Relaxed structures from a DFT study of K on Si's site in SiC (P63mc)

They can include metastable forms and reference structures, such as a clean host or a free molecule. Learned potentials proposed many of the starting structures, and made any amorphous part.

A periodic cell (C48KSi47, charge -3), relaxed in r2SCAN:
96
Lattice="0 0 10.0772 9.2335 5.3309 0 0 10.6619 0" pbc="T T T"
Si 1.597 2.699 0.004
Si 4.631 2.685 0.009
Si -0.001 5.31 0.011
Si 3.101 5.334 0.009
Si 6.174 5.342 0.01
Si 1.529 7.973 0.008
Si 4.601 8.016 0.008
Si 7.636 8.031 0.001
Si 0.001 10.594 0.002
Si 3.06 10.671 0.01
Si 6.131 10.666 0.008
Si 7.704 13.305 0.008
C 1.891 2.868 1.744
C 7.336 8.204 1.74
C 0.001 10.249 1.741
C 6.177 5.344 1.892
C 3.129 5.38 1.891
C 1.558 7.924 1.892
C 4.546 8.014 1.891
C 9.23 10.64 1.891
C 3.058 10.67 1.89
C 6.103 10.715 1.892
C 4.686 13.346 1.891
C 7.676 13.258 1.892
Si 3.108 1.828 2.486
Si 1.599 4.443 2.486
Si 4.637 4.454 2.505
Si 3.076 7.107 2.512
K 9.227 7.105 2.509
Si 6.12 7.16 2.486
Si 1.511 9.717 2.487
Si 4.592 9.784 2.504
Si 7.631 9.777 2.487
Si 6.154 12.438 2.512
Si 9.231 12.413 2.504
Si 7.723 15.048 2.486
C 3.076 1.786 4.409
C 1.545 4.436 4.409
C 4.622 4.446 4.407
C 3.077 7.108 4.405
C 6.156 7.117 4.408
C 1.53 9.769 4.408
C 4.609 9.776 4.407
C 7.685 9.768 4.408
C 6.155 12.438 4.406
C 9.232 12.432 4.407
C 7.702 15.101 4.409
C 9.232 7.108 4.841
Si 4.616 2.666 5.024
Si -0.001 5.315 5.018
Si 3.077 5.33 5.023
Si 6.17 5.339 5.018
Si 1.539 7.996 5.022
Si 4.617 7.996 5.023
Si 3.064 10.67 5.018
Si 6.155 10.662 5.023
Si 7.694 13.327 5.023
Si 0 0.019 5.095
Si 1.522 2.655 5.095
Si 7.711 7.987 5.094
C -0.001 5.323 6.917
C 3.091 5.341 6.909
C 6.163 5.335 6.917
C 1.541 7.979 6.909
C 4.601 8.003 6.909
C 3.071 10.666 6.918
C 6.142 10.673 6.909
C 4.632 13.334 6.91
C 7.692 13.311 6.909
C 1.583 2.691 6.988
C 7.649 8.023 6.987
C 0.001 10.609 6.987
Si 1.533 0.892 7.579
Si 0.001 3.547 7.579
Si 3.114 3.575 7.559
Si 1.544 6.207 7.551
Si 4.625 6.23 7.551
Si 7.703 6.224 7.578
Si 0.001 8.843 7.559
Si 3.065 8.886 7.551
Si 6.12 8.906 7.558
Si 7.689 11.539 7.551
Si 4.609 11.561 7.551
Si 6.169 14.218 7.552
C 3.136 3.587 9.406
C 1.548 6.2 9.447
C 4.631 6.236 9.447
C 0.001 8.818 9.405
C 3.058 8.888 9.447
C 6.098 8.919 9.405
C 7.688 11.531 9.447
C 4.605 11.567 9.448
C 6.178 14.219 9.448
C 1.535 0.892 9.465
C 0.001 3.548 9.464
C 7.702 6.224 9.465

A periodic cell (C48KSi47, charge -1, atomic moments summing to 1.2 μB), relaxed in r2SCAN:
96
Lattice="0 0 10.0772 9.2335 5.3309 0 0 10.6619 0" pbc="T T T"
Si 1.574 2.686 0.021
Si 4.623 2.68 0.005
Si 0.004 5.323 0.004
Si 3.094 5.329 0.005
Si 6.165 5.337 0
Si 3.072 10.669 0.004
C 7.316 8.233 1.722
C 0.015 10.218 1.722
C 1.756 2.791 1.801
C 0.005 5.322 1.889
C 6.176 5.343 1.891
C 3.109 5.36 1.887
C 1.556 7.942 1.884
C 4.554 8.016 1.881
C 3.073 10.671 1.888
C 6.116 10.706 1.884
C 4.658 13.34 1.888
C 7.68 13.264 1.881
Si 3.082 1.818 2.495
Si 1.577 4.425 2.495
Si 4.623 4.447 2.509
Si 0.004 7.09 2.509
Si 3.075 7.095 2.515
Si 6.081 7.137 2.501
Si 1.568 9.717 2.507
Si 4.602 9.787 2.509
Si 7.659 9.828 2.507
Si 6.143 12.443 2.515
Si 7.683 15.026 2.502
K 9.033 6.994 2.572
C 3.088 1.786 4.409
C 1.552 4.447 4.409
C 4.627 4.449 4.407
C 0.007 7.108 4.405
C 3.086 7.111 4.404
C 6.166 7.12 4.404
C 1.543 9.774 4.409
C 4.62 9.779 4.405
C 7.697 9.777 4.409
C 6.162 12.444 4.405
C 7.71 15.108 4.405
C 0.014 1.785 4.863
Si 4.625 2.671 5.029
Si 0.013 5.329 5.027
Si 3.086 5.336 5.029
Si 6.167 5.337 5.025
Si 1.548 7.994 5.027
Si 4.618 8.003 5.027
Si 3.082 10.674 5.027
Si 6.158 10.671 5.027
Si 7.701 13.325 5.027
Si 1.576 2.687 5.085
Si 7.682 8.02 5.101
Si 0.015 10.64 5.101
C 0.006 5.329 6.918
C 3.093 5.341 6.913
C 6.167 5.337 6.917
C 1.548 7.986 6.91
C 4.609 8.001 6.91
C 3.08 10.668 6.918
C 6.151 10.675 6.91
C 4.633 13.335 6.913
C 7.696 13.318 6.91
C 1.578 2.688 6.976
C 7.668 8.021 6.983
C 0.009 10.627 6.983
Si 3.073 8.89 7.549
Si 7.697 11.543 7.549
Si 1.55 0.897 7.572
Si 0.013 3.558 7.572
Si 3.115 3.575 7.566
Si 1.55 6.212 7.552
Si 4.626 6.228 7.552
Si 7.701 6.223 7.569
Si 0.006 8.845 7.551
Si 6.124 8.909 7.55
Si 4.617 11.563 7.552
Si 6.169 14.219 7.552
C 3.115 3.575 9.424
C 1.549 6.207 9.447
C 4.628 6.231 9.448
C 0.002 8.827 9.411
C 3.065 8.889 9.443
C 6.106 8.915 9.412
C 7.692 11.537 9.444
C 4.611 11.566 9.446
C 6.172 14.22 9.448
C 1.543 0.893 9.458
C 0.006 3.555 9.458
C 7.703 6.225 9.462
Si 7.656 8.033 10.022
Si 0.013 10.611 10.022
Si 1.539 7.977 10.075
Si 4.6 8.008 10.072
Si 6.139 10.672 10.075
Si 7.697 13.307 10.072

A periodic cell (C48KSi47, charge +1, atomic moments summing to 2.4 μB), relaxed in r2SCAN:
96
Lattice="0 0 10.0772 9.2335 5.3309 0 0 10.6619 0" pbc="T T T"
C 1.907 2.878 1.734
C 7.323 8.208 1.734
C 9.231 15.566 1.734
C 6.167 5.338 1.89
C 3.118 5.363 1.88
C 1.546 7.942 1.879
C 4.565 8.017 1.879
C 9.231 10.646 1.889
C 3.063 10.668 1.889
C 6.112 10.696 1.879
C 4.665 13.346 1.88
C 7.686 13.273 1.879
K -0.001 1.776 2.512
Si 4.626 4.448 2.52
Si 1.578 4.502 2.52
Si 3.076 7.106 2.523
Si 6.079 7.111 2.521
Si 1.57 9.706 2.519
Si 4.6 9.78 2.519
Si 7.651 9.835 2.519
Si 3.149 12.443 2.52
Si 6.153 12.438 2.523
Si 9.231 12.423 2.519
Si 7.659 15.037 2.521
C 3.078 1.779 4.411
C 1.541 4.442 4.411
C 4.619 4.444 4.41
C 3.077 7.108 4.408
C 6.153 7.11 4.411
C 1.536 9.771 4.41
C 4.612 9.775 4.409
C 7.691 9.772 4.41
C 6.155 12.438 4.408
C 9.232 12.435 4.41
C 7.695 15.101 4.411
C 9.232 7.108 4.857
Si 4.625 2.67 5.035
Si 0 5.33 5.038
Si 3.086 5.336 5.035
Si 6.156 5.331 5.039
Si 1.539 7.987 5.035
Si 4.607 8.001 5.035
Si 3.077 10.662 5.038
Si 6.147 10.667 5.035
Si 7.694 13.317 5.035
Si 1.583 2.691 5.096
Si 7.651 8.021 5.097
Si 0 10.611 5.098
C 0 5.327 6.923
C 3.085 5.339 6.915
C 6.159 5.333 6.924
C 1.543 7.985 6.915
C 4.606 7.999 6.916
C 3.074 10.664 6.923
C 6.148 10.67 6.915
C 4.627 13.33 6.915
C 7.691 13.317 6.916
C 1.563 2.679 6.977
C 7.67 8.011 6.978
C 0 10.633 6.978
Si 0.001 8.845 7.55
Si 6.122 8.905 7.55
Si 0.001 3.56 7.566
Si 3.113 3.574 7.55
Si 1.544 6.212 7.552
Si 4.622 6.227 7.552
Si 7.69 6.217 7.565
Si 3.071 8.885 7.552
Si 1.545 11.548 7.566
Si 7.692 11.543 7.552
Si 4.613 11.558 7.552
Si 6.165 14.216 7.552
C 3.125 3.581 9.422
C 1.545 6.206 9.447
C 4.627 6.231 9.447
C 0.002 8.832 9.421
C 3.065 8.888 9.446
C 6.11 8.913 9.421
C 7.691 11.537 9.446
C 4.608 11.562 9.447
C 6.171 14.219 9.447
C 1.539 0.89 9.461
C 0.001 3.553 9.461
C 7.697 6.221 9.461
Si 1.581 2.69 10.008
Si 7.654 8.02 10.008
Si 0 10.615 10.008
Si 0 5.329 10.075
Si 3.094 5.342 10.07
Si 6.157 5.332 10.075
Si 1.541 7.977 10.069
Si 4.599 8.005 10.069
Si 3.076 10.663 10.075
Si 6.14 10.674 10.069
Si 4.634 13.336 10.07
Si 7.694 13.308 10.069

A periodic cell (C48KSi47, charge +3, atomic moments summing to 1.2 μB), relaxed in r2SCAN:
96
Lattice="0 0 10.0772 9.2335 5.3309 0 0 10.6619 0" pbc="T T T"
C 1.894 2.87 1.742
C 7.292 8.233 1.722
C 0.004 10.186 1.719
C 6.17 5.34 1.888
C 3.109 5.359 1.874
C 1.538 7.943 1.872
C 4.564 8.021 1.873
C 9.231 10.645 1.889
C 3.062 10.669 1.889
C 6.109 10.691 1.873
C 4.654 13.343 1.874
C 7.689 13.27 1.873
Si 4.625 4.449 2.524
Si 1.574 4.506 2.529
Si 3.079 7.105 2.531
Si 6.066 7.104 2.529
K 9.185 7.072 2.502
Si 1.593 9.703 2.532
Si 4.6 9.782 2.525
Si 7.66 9.853 2.531
Si 3.15 12.437 2.529
Si 6.151 12.441 2.53
Si 9.231 12.419 2.526
Si 7.644 15.027 2.53
C 3.078 1.779 4.411
C 1.54 4.443 4.411
C 4.621 4.446 4.408
C 0 7.103 4.412
C 3.078 7.108 4.406
C 6.156 7.112 4.411
C 1.537 9.772 4.413
C 4.612 9.777 4.412
C 7.692 9.774 4.413
C 6.155 12.441 4.406
C 7.699 15.104 4.411
C 0.003 1.78 4.868
Si 4.626 2.672 5.038
Si 0.004 5.332 5.046
Si 3.087 5.337 5.037
Si 6.153 5.331 5.045
Si 1.54 7.984 5.039
Si 4.606 8.005 5.038
Si 3.08 10.665 5.047
Si 6.145 10.671 5.038
Si 7.696 13.315 5.038
Si 1.596 2.699 5.097
Si 7.644 8.03 5.098
Si 0.003 10.603 5.099
C 0.001 5.327 6.927
C 3.087 5.339 6.913
C 6.161 5.334 6.925
C 1.543 7.987 6.918
C 4.607 8.001 6.917
C 3.075 10.665 6.927
C 6.149 10.671 6.918
C 4.628 13.331 6.913
C 7.693 13.317 6.917
C 1.559 2.677 6.978
C 7.677 8.01 6.981
C 0.003 10.641 6.982
Si 3.117 3.577 7.546
Si 1.546 6.212 7.55
Si 4.62 6.227 7.55
Si 0 8.846 7.542
Si 6.122 8.906 7.542
Si 6.163 14.216 7.55
Si 0.005 3.564 7.564
Si 7.687 6.215 7.564
Si 3.071 8.887 7.551
Si 1.55 11.549 7.565
Si 7.693 11.544 7.551
Si 4.614 11.56 7.55
C 3.127 3.582 9.416
C 1.547 6.206 9.444
C 4.629 6.232 9.445
C 0.002 8.828 9.428
C 3.065 8.889 9.446
C 6.11 8.913 9.428
C 7.692 11.535 9.445
C 4.609 11.563 9.445
C 6.173 14.22 9.445
C 1.541 0.891 9.466
C 0.004 3.553 9.465
C 7.7 6.222 9.467
Si 1.587 2.692 10.004
Si 7.66 8.024 9.99
Si 0.007 10.617 9.987
Si 0.004 5.335 10.073
Si 3.096 5.342 10.064
Si 6.155 5.33 10.071
Si 1.549 7.974 10.062
Si 4.596 8.002 10.064
Si 3.084 10.662 10.073
Si 6.142 10.68 10.063
Si 4.635 13.336 10.064
Si 7.689 13.305 10.064

A periodic cell (C48KSi47, charge -2, atomic moments summing to 0.6 μB), relaxed in r2SCAN:
96
Lattice="0 0 10.0772 9.2335 5.3309 0 0 10.6619 0" pbc="T T T"
Si 1.59 2.695 0.021
Si 4.627 2.684 0.01
Si 0.001 5.319 0.011
Si 3.098 5.331 0.01
Si 6.172 5.341 0.01
Si 1.538 7.972 0.005
Si 4.599 8.012 0.002
Si 3.069 10.669 0.011
Si 6.133 10.671 0.007
Si 7.697 13.303 0.001
C 7.296 8.254 1.732
C 0.024 10.176 1.728
C 1.811 2.822 1.786
C 0.002 5.318 1.893
C 6.186 5.35 1.898
C 3.12 5.367 1.893
C 1.562 7.93 1.89
C 4.547 8.014 1.886
C 3.069 10.671 1.893
C 6.11 10.72 1.892
C 4.669 13.35 1.892
C 7.676 13.259 1.886
K 9.068 6.998 2.385
Si 3.089 1.825 2.5
Si 1.584 4.427 2.5
Si 4.631 4.453 2.513
Si 0.003 7.086 2.51
Si 3.077 7.095 2.518
Si 6.092 7.155 2.506
Si 1.562 9.707 2.512
Si 4.601 9.788 2.509
Si 7.647 9.82 2.51
Si 6.142 12.447 2.518
Si 7.697 15.024 2.508
C 3.084 1.787 4.414
C 1.549 4.443 4.414
C 4.626 4.449 4.412
C 0.004 7.107 4.409
C 3.083 7.109 4.41
C 6.163 7.12 4.41
C 1.542 9.771 4.415
C 4.617 9.778 4.408
C 7.693 9.779 4.414
C 6.159 12.444 4.41
C 7.708 15.106 4.411
C 0.007 1.782 4.754
Si 4.618 2.669 5.031
Si 0.009 5.323 5.027
Si 3.08 5.331 5.031
Si 6.17 5.34 5.027
Si 1.545 7.996 5.029
Si 4.62 8 5.028
Si 3.076 10.675 5.027
Si 6.159 10.668 5.028
Si 7.699 13.329 5.029
Si 0.011 0.031 5.083
Si 1.524 2.657 5.072
Si 7.726 7.992 5.081
C 4.632 2.674 6.917
C 0.004 5.327 6.923
C 3.093 5.34 6.917
C 6.169 5.339 6.924
C 1.545 7.983 6.913
C 4.607 8.002 6.912
C 3.076 10.667 6.923
C 6.147 10.674 6.912
C 7.695 13.316 6.913
C 1.578 2.688 6.975
C 7.662 8.022 6.978
C 0.006 10.622 6.98
Si 0.004 8.851 7.55
Si 6.128 8.906 7.549
Si 1.541 0.898 7.576
Si 0.009 3.551 7.576
Si 3.107 3.571 7.562
Si 1.548 6.21 7.553
Si 4.626 6.229 7.553
Si 7.708 6.228 7.575
Si 3.071 8.888 7.552
Si 7.694 11.542 7.552
Si 4.614 11.563 7.554
Si 6.168 14.219 7.553
C 3.124 3.581 9.418
C 1.549 6.202 9.45
C 0.001 8.815 9.408
C 3.061 8.887 9.447
C 6.097 8.92 9.406
C 7.688 11.534 9.447
C 1.54 0.891 9.469
C 0.003 3.553 9.468
C 4.632 6.233 9.451
C 7.71 6.229 9.477
C 4.608 11.568 9.45
C 6.175 14.223 9.451
Si 7.637 8.048 10.043
Si 0.015 10.588 10.036

A periodic cell (C48KSi47, atomic moments summing to 1.8 μB), relaxed in r2SCAN:
96
Lattice="0 0 10.0772 9.2335 5.3309 0 0 10.6619 0" pbc="T T T"
Si -0.001 5.326 0.001
Si 6.161 5.334 0.002
Si 3.074 10.664 0.001
C 1.896 2.871 1.739
C 7.338 8.203 1.742
C 0.001 10.253 1.742
C 6.167 5.338 1.892
C 3.115 5.364 1.883
C 1.549 7.945 1.883
C 4.561 8.011 1.884
C 3.067 10.666 1.889
C 6.116 10.697 1.882
C 9.232 10.651 1.89
C 4.663 13.343 1.883
C 7.68 13.272 1.884
K 0 1.781 2.503
Si 4.626 4.448 2.518
Si 1.578 4.49 2.516
Si 3.076 7.108 2.521
Si 6.09 7.12 2.515
Si 1.559 9.715 2.515
Si 4.603 9.778 2.514
Si 7.653 9.822 2.515
Si 3.138 12.448 2.515
Si 6.154 12.437 2.521
Si 9.23 12.426 2.515
Si 7.673 15.043 2.515
C 3.078 1.781 4.411
C 1.543 4.441 4.411
C 4.62 4.444 4.411
C 3.076 7.107 4.407
C 6.152 7.112 4.412
C 1.535 9.769 4.411
C 4.612 9.774 4.408
C 7.689 9.773 4.411
C 6.154 12.438 4.407
C 9.232 12.435 4.409
C 7.696 15.099 4.412
C 9.232 7.107 4.835
Si 4.623 2.668 5.034
Si 0 5.327 5.034
Si 3.083 5.335 5.034
Si 6.159 5.333 5.034
Si 1.539 7.989 5.032
Si 4.609 7.999 5.033
Si 3.075 10.663 5.034
Si 6.149 10.665 5.032
Si 7.693 13.319 5.033
Si 1.567 2.681 5.092
Si 7.665 8.013 5.09
Si -0.001 10.628 5.09
C 0.001 5.326 6.921
C 3.087 5.339 6.915
C 6.16 5.333 6.923
C 1.543 7.984 6.914
C 4.605 7.999 6.915
C 3.074 10.665 6.922
C 6.147 10.671 6.914
C 4.628 13.331 6.915
C 7.691 13.315 6.915
C 1.569 2.682 6.976
C 7.665 8.014 6.975
C 0.001 10.627 6.976
Si 0.001 3.556 7.566
Si 3.112 3.573 7.553
Si 1.544 6.212 7.552
Si 4.623 6.227 7.553
Si 7.694 6.219 7.566
Si 0.001 8.845 7.551
Si 3.07 8.886 7.552
Si 6.122 8.905 7.551
Si 1.541 11.549 7.566
Si 7.692 11.542 7.552
Si 4.613 11.558 7.552
Si 6.165 14.216 7.553
C 3.126 3.581 9.42
C 1.545 6.206 9.448
C 4.627 6.232 9.448
C 0.001 8.831 9.418
C 3.063 8.888 9.446
C 6.109 8.912 9.417
C 7.69 11.536 9.447
C 4.608 11.562 9.447
C 6.172 14.219 9.448
C 1.538 0.889 9.459
C 0.001 3.552 9.46
C 7.698 6.222 9.46
Si 1.581 2.689 10.021
Si 7.651 8.022 10.024
Si 0 10.612 10.025
Si 4.632 2.675 10.074
Si 3.094 5.34 10.075
Si 1.538 7.978 10.074
Si 4.6 8.007 10.074
Si 6.139 10.671 10.073
Si 7.695 13.308 10.074

A periodic cell (C48KSi47, charge +2, atomic moments summing to 1.8 μB), relaxed in r2SCAN:
96
Lattice="0 0 10.0772 9.2335 5.3309 0 0 10.6619 0" pbc="T T T"
C 7.289 8.244 1.725
C 0.012 10.18 1.722
C 1.876 2.861 1.754
C -0.001 5.316 1.891
C 6.178 5.344 1.889
C 3.113 5.36 1.88
C 1.54 7.945 1.875
C 4.558 8.021 1.874
C 3.065 10.669 1.89
C 6.111 10.691 1.875
C 4.657 13.344 1.88
C 7.685 13.264 1.874
K 9.15 7.052 2.446
Si 1.575 4.499 2.529
Si 4.629 4.45 2.526
Si 3.078 7.101 2.529
Si 6.064 7.113 2.529
Si 1.596 9.701 2.534
Si 4.601 9.783 2.524
Si 7.659 9.857 2.533
Si 3.145 12.443 2.529
Si 6.148 12.442 2.528
Si 9.232 12.42 2.525
Si 7.652 15.02 2.529
C 3.081 1.781 4.415
C 1.543 4.444 4.415
C 4.623 4.447 4.412
C 0.001 7.105 4.411
C 3.079 7.108 4.408
C 6.158 7.114 4.41
C 1.54 9.773 4.413
C 4.614 9.778 4.411
C 7.694 9.776 4.413
C 6.156 12.442 4.408
C 7.7 15.105 4.41
C 0.004 1.78 4.821
Si 4.626 2.671 5.04
Si 0.005 5.332 5.046
Si 3.087 5.337 5.04
Si 6.157 5.333 5.044
Si 1.541 7.986 5.038
Si 4.608 8.004 5.037
Si 3.082 10.667 5.046
Si 6.148 10.67 5.038
Si 7.696 13.316 5.037
Si 1.585 2.693 5.093
Si 7.656 8.025 5.097
Si 0.005 10.616 5.097
C 4.626 2.671 6.918
C 0.002 5.328 6.927
C 3.087 5.337 6.918
C 6.162 5.335 6.927
C 1.544 7.987 6.917
C 4.608 8 6.916
C 3.076 10.666 6.928
C 6.15 10.671 6.917
C 7.693 13.318 6.916
C 1.56 2.678 6.973
C 7.674 8.011 6.974
C 0.003 10.637 6.974
Si 0 8.849 7.543
Si 6.125 8.904 7.544
Si 0.004 3.562 7.565
Si 3.108 3.572 7.553
Si 1.546 6.213 7.552
Si 4.621 6.227 7.551
Si 7.692 6.218 7.564
Si 3.072 8.887 7.551
Si 7.693 11.544 7.551
Si 1.548 11.55 7.565
Si 4.615 11.56 7.552
Si 6.164 14.215 7.551
C 3.121 3.579 9.427
C 1.547 6.206 9.447
C 4.631 6.232 9.447
C 0.002 8.824 9.422
C 3.064 8.889 9.445
C 6.105 8.916 9.421
C 7.691 11.535 9.445
C 4.61 11.564 9.447
C 6.173 14.22 9.447
C 1.541 0.89 9.466
C 0.003 3.555 9.466
C 7.704 6.224 9.471
Si 1.583 2.691 10.015
Si 7.655 8.032 9.992
Si 0.012 10.609 9.989
Si 4.635 2.676 10.069
Si 0.003 5.333 10.076
Si 3.097 5.342 10.069
Si 6.159 5.332 10.073
Si 1.547 7.975 10.065
Si 4.596 8.006 10.065
Si 3.081 10.663 10.076
Si 6.141 10.678 10.066
Si 7.692 13.303 10.065

A periodic cell (C48KSi47, charge -1, atomic moments summing to 1.2 μB), relaxed in r2SCAN:
96
Lattice="0 0 10.0772 9.2335 5.3309 0 0 10.6619 0" pbc="T T T"
Si 4.621 2.693 0.003
Si 1.561 2.75 0.013
Si 3.077 5.348 0.017
Si 1.571 7.93 0.008
Si 4.607 8.011 0.001
Si 3.156 10.68 0.014
Si 6.149 10.67 0.018
Si 9.219 10.657 0.003
Si 7.643 13.278 0.01
C 1.527 2.68 1.897
C 4.611 2.683 1.889
C 3.07 5.346 1.899
C 6.151 5.347 1.897
C 1.529 8.014 1.893
C 4.61 8.01 1.891
C 7.689 8.01 1.897
C 3.064 10.673 1.897
C 6.146 10.676 1.899
C 9.223 10.674 1.889
C 7.684 13.345 1.895
C 9.222 5.348 2.291
Si 3.067 1.791 2.518
Si 1.53 4.46 2.525
Si 4.615 4.46 2.521
Si 3.072 7.123 2.523
Si 6.154 7.119 2.527
Si 4.609 9.783 2.526
Si 7.685 9.78 2.522
Si 6.143 12.452 2.525
Si 9.221 12.454 2.52
Si 7.695 4.469 2.578
Si 9.219 7.107 2.576
Si 1.512 9.795 2.585
C 3.065 1.786 4.413
C 4.599 4.449 4.411
C 1.533 4.473 4.412
C 3.088 7.113 4.411
C 6.159 7.116 4.426
C 4.626 9.776 4.413
C 7.689 9.798 4.413
C 6.134 12.441 4.411
C 9.227 12.459 4.415
C 7.64 4.427 4.474
C 9.228 7.176 4.474
C 1.579 9.758 4.474
Si 1.532 2.704 5.04
Si 4.604 2.676 5.036
Si 3.076 5.344 5.037
Si 9.227 5.344 5
Si 1.557 7.994 5.041
Si 4.624 8.002 5.044
Si 3.095 10.661 5.04
Si 6.153 10.671 5.038
Si 9.226 10.682 5.038
Si 7.665 13.329 5.038
Si 6.133 5.332 5.058
Si 7.692 8.03 5.059
C 1.545 2.709 6.907
C 4.611 2.676 6.927
C 3.074 5.34 6.923
C 6.124 5.334 6.919
C 1.558 7.98 6.907
C 4.616 8.006 6.935
C 7.684 8.035 6.921
C 3.109 10.668 6.907
C 6.152 10.674 6.924
C 9.229 10.675 6.929
C 7.667 13.314 6.904
C 9.232 5.339 6.977
Si 1.588 0.932 7.49
Si 3.076 8.896 7.548
Si 9.229 14.163 7.489
Si 3.083 3.575 7.561
Si 6.153 3.569 7.553
Si 1.541 6.217 7.56
Si 4.608 6.23 7.574
Si 7.632 6.265 7.576
Si 6.151 8.902 7.574
Si 9.227 8.894 7.554
Si 4.628 11.566 7.561
Si 7.687 11.552 7.56
C 1.946 1.145 9.289
C 7.379 6.416 9.335
C 9.225 13.745 9.285
C 3.056 8.906 9.45
C 3.106 3.607 9.458
C 6.157 3.577 9.451
C 1.546 6.171 9.457
C 4.552 6.241 9.465
C 6.116 8.946 9.466
C 9.222 8.889 9.452
C 7.67 11.511 9.457
C 4.664 11.582 9.458
K 0.123 10.596 9.986
Si 6.126 5.383 10.067
Si 7.645 8.012 10.069

A periodic cell (C92KSi91, charge -3), relaxed in r2SCAN:
184
Lattice="1.5389 7.9964 10.0772 10.7724 7.9964 0 -9.2335 10.6619 0" pbc="T T T"
Si 0 5.318 0.002
Si -3.094 5.369 0.008
Si 3.095 5.366 0.01
Si -1.542 7.995 0.002
Si 1.52 7.997 0.002
Si 4.582 8.005 0.009
Si -3.044 10.648 0.008
Si 0.012 10.659 0.002
Si 3.081 10.661 0
Si 6.168 10.655 0
Si -4.619 13.329 0.001
Si -1.561 13.29 0.004
Si 4.643 13.297 0.009
K 1.535 18.66 0.023
C 1.537 2.663 1.889
C 0 5.329 1.893
C 3.08 5.341 1.898
C -4.623 8.001 1.891
C -1.54 7.996 1.893
C 1.534 7.997 1.891
C 4.607 7.997 1.897
C 7.7 7.995 1.884
C -6.159 10.664 1.892
C -3.071 10.655 1.899
C 0.005 10.661 1.892
C 3.081 10.662 1.89
C 6.164 10.66 1.895
C 9.235 10.658 1.886
C -4.62 13.325 1.896
C -1.548 13.319 1.894
C 1.541 13.329 1.886
C 4.629 13.322 1.897
C 7.692 13.337 1.895
C -3.076 15.994 1.886
C 0.001 15.993 1.887
C 3.076 15.995 1.89
C 1.54 18.657 2.404
Si -1.544 4.432 2.515
Si 1.542 4.433 2.52
Si -3.087 7.112 2.522
Si 0 7.105 2.526
Si 3.073 7.112 2.534
Si 6.165 7.112 2.512
Si -4.624 9.78 2.523
Si -1.536 9.773 2.526
Si 1.542 9.771 2.526
Si 4.623 9.774 2.521
Si 7.707 9.765 2.524
Si -6.167 12.435 2.526
Si -3.082 12.434 2.526
Si 0.001 12.445 2.514
Si 3.08 12.445 2.515
Si 6.161 12.434 2.528
Si -4.613 15.103 2.516
Si -1.532 15.105 2.515
Si 1.539 15.115 2.519
Si 4.608 15.107 2.52
Si 10.773 9.776 2.591
Si -0.002 17.766 2.588
Si 3.08 17.769 2.591
C 1.545 4.452 4.414
C 0 7.109 4.415
C 3.071 7.114 4.42
C -4.604 9.775 4.422
C -1.532 9.772 4.414
C 1.541 9.77 4.414
C 4.618 9.775 4.412
C 7.698 9.767 4.429
C -6.161 12.438 4.432
C -3.079 12.432 4.422
C 0.001 12.448 4.403
C 3.077 12.448 4.404
C 6.155 12.432 4.423
C 9.218 12.444 4.407
C -4.61 15.098 4.406
C -1.543 15.094 4.415
C 1.539 15.113 4.425
C 4.621 15.095 4.419
C 7.683 15.105 4.409
C -3.084 17.766 4.404
C -0.06 17.734 4.483
C 3.142 17.736 4.486
C 1.539 20.508 4.487
Si 1.54 18.66 4.942
Si -0.011 5.327 5.031
Si -1.547 7.988 5.032
Si 4.619 7.99 5.031
Si -3.068 10.656 5.05
Si 0.007 10.673 5.03
Si 3.076 10.672 5.03
Si -4.618 13.324 5.047
Si -1.541 13.325 5.042
Si 1.539 13.336 5.039
Si 4.617 13.324 5.044
Si 7.689 13.329 5.043
Si -6.145 15.994 5.032
Si -3.077 15.992 5.037
Si 6.152 15.995 5.045
Si 1.536 7.996 5.087
Si 6.156 10.654 5.051
Si 9.228 10.678 5.071
Si -0.014 15.983 5.066
Si 3.09 15.984 5.067
Si -1.556 18.649 5.068
Si 4.634 18.655 5.072
Si 3.079 21.346 5.075
C -3.068 10.658 6.938
C 0.005 10.689 6.889
C 3.075 10.689 6.89
C 6.148 10.659 6.942
C -4.609 13.324 6.934
C -1.538 13.329 6.93
C 1.538 13.332 6.929
C 4.615 13.331 6.931
C 7.684 13.325 6.932
C 10.747 13.314 6.892
C -6.129 15.981 6.894
C -3.073 15.992 6.925
C -0.001 15.984 6.949
C 3.076 15.984 6.95
C 6.15 15.998 6.931
C 9.211 15.975 6.891
C -4.596 18.646 6.892
C -1.547 18.661 6.948
C 1.543 18.659 6.901
C 1.537 7.996 6.974
C 4.63 18.666 6.954
C -0.014 21.324 6.951
C 3.089 21.334 6.959
Si 1.54 11.544 7.548
Si 9.237 14.216 7.549
Si -4.622 16.889 7.549
Si -0.057 8.916 7.557
Si 3.133 8.918 7.559
Si -1.528 11.548 7.575
Si 4.608 11.549 7.577
Si 7.686 11.548 7.575
Si -3.075 14.22 7.562
Si 0.001 14.213 7.57
Si 3.076 14.212 7.571
Si 6.152 14.222 7.564
Si -7.695 16.814 7.559
Si -1.541 16.882 7.566
Si 1.537 16.892 7.555
Si 4.612 16.883 7.569
Si 7.702 16.876 7.577
Si -3.087 19.543 7.586
Si 0.007 19.538 7.556
Si 3.073 19.546 7.559
Si 6.169 19.547 7.576
Si 1.535 22.217 7.58
Si 4.626 22.221 7.585
C 3.466 9.113 9.286
C 10.379 17.11 9.282
C 3.077 24.426 9.287
C 1.539 11.548 9.445
C 9.238 14.216 9.444
C -4.626 16.894 9.445
C -1.57 11.633 9.466
C 4.649 11.63 9.469
C -3.085 14.239 9.457
C 0.004 14.219 9.464
C 3.075 14.22 9.464
C 6.162 14.24 9.458
C -1.541 16.87 9.461
C 1.53 16.883 9.456
C 4.585 16.881 9.461
C 7.616 16.874 9.468
C -2.994 19.539 9.475
C 0.017 19.517 9.456
C 3.085 19.538 9.457
C 6.172 19.526 9.466
C 1.49 22.139 9.469
C 4.672 22.145 9.473
C -1.543 22.213 9.465
Si -0.05 10.684 10.049
Si 9.193 16.024 10.047
Si 1.546 23.931 10.049
Si 3.128 10.684 10.051
Si 7.704 13.336 10.072
Si -3.099 16.009 10.075
Si -4.576 18.697 10.053
Si 3.081 21.321 10.07
Si 4.608 23.937 10.051
